Computed properties of CdAlS2F (P4/mmm)

CdAlS2F was derived from PbAlS2F (P4/mmm; itself a randomly generated crystal) by replacing Pb by Cd.

VASP relaxed the cell in PBEsol, with PBE PAW potentials (F, Al, S, Cd), a 520 eV cutoff, Gaussian smearing of 0.1 eV. That geometry also served for r2SCAN (VASP). A copy was also relaxed with the machine-learned potential PET-MAD-S 1.6 and revPBE (GPAW).

Computing times, on virtual CPUs of a shared server
Method | k-points | One run
PBEsol (VASP) | 7×7×9 | not given
revPBE (GPAW) | 7×7×9 | 85 s on 2 CPUs
r2SCAN (VASP) | 7×7×9 | not given
PET-MAD-S 1.6 | n/a | under 1 s on 1 CPU
One run is the wall time to compute the 5-atom cell from scratch, at fixed geometry with those k-points, plus any analysis of its bands, orbitals and charges, which differs between methods.

A machine-learned potential finds that this structure, once disturbed, distorts and gains at least 213 meV per atom. The density of states is a broadened average over interpolated bands, and can be 20% or more from the value at the Fermi level itself. The formation energy's elemental references include the S8 molecule.

Property | PBEsol | PET-MAD-S 1.6 | r2SCAN | revPBE
Formation energy (eV/atom) | −1.238 | −1.478 | n/a | −1.091
Volume per atom (Å³) | 16.08 | 16.17 | n/a | 17.14
Bulk modulus (GPa) | 99 | 103 | n/a | n/a
Density of states at E_F (states/eV per atom) | 0.17 | n/a | 0.11 | 0.15
Shear modulus (GPa) | 45 | 52 | n/a | n/a

It has no band gap in PBEsol, and the states at the Fermi level are mainly S p.

At 0 K, PET-MAD-S 1.6 finds it unstable, with imaginary vibration at the zone centre (down to 185i cm⁻¹).

Tetragonal, P4/mmm (No. 123), with a = 4.713 Å, c = 3.618 Å
F 1b (0, 0, 1/2)
Al 1a (0, 0, 0)
S 2f (0, 1/2, 0)
Cd 1d (1/2, 1/2, 1/2)